Relaxed point defects in Y7AuPd2 (Cmc21)

Each is one defect in a periodic cell, named by the atoms that it adds and removes. Nearby atoms may have rearranged, and its site needn't be the most stable one. Unless it was free, the lattice is the bulk crystal's, which may come from another functional.

One interstitial H atom (Au2HPd4Y14, net moment 4.9 μB), relaxed in r2SCAN with the lattice free:
21
Lattice="-0.0085 0.0302 -6.375 -4.9979 -8.6532 0.0337 -10.0083 0.0071 -0.0133" pbc="T T T"
Y -11.92 -4.652 -6.129
Y -8.012 -4.646 -6.094
Y -4.984 -2.778 -6.082
Y -9.99 -7.877 -6.013
Y -8.082 -1.031 -4.959
Y -1.897 -1.015 -4.957
Y -4.971 -6.433 -4.871
Au -9.985 -3.228 -4.519
Pd -12.149 -6.955 -4.387
Pd -7.822 -6.936 -4.387
Y -10.01 -5.732 -2.871
Y -6.919 -3.949 -2.918
Y -3.034 -3.909 -2.902
Y -5.016 -0.683 -2.869
H -11.178 -4.202 -1.758
Y -13.111 -7.608 -1.742
Y -6.891 -7.564 -1.742
Y -10.03 -2.239 -1.71
Pd -7.155 -1.634 -1.259
Au -4.966 -5.34 -1.236
Pd -2.887 -1.54 -1.229
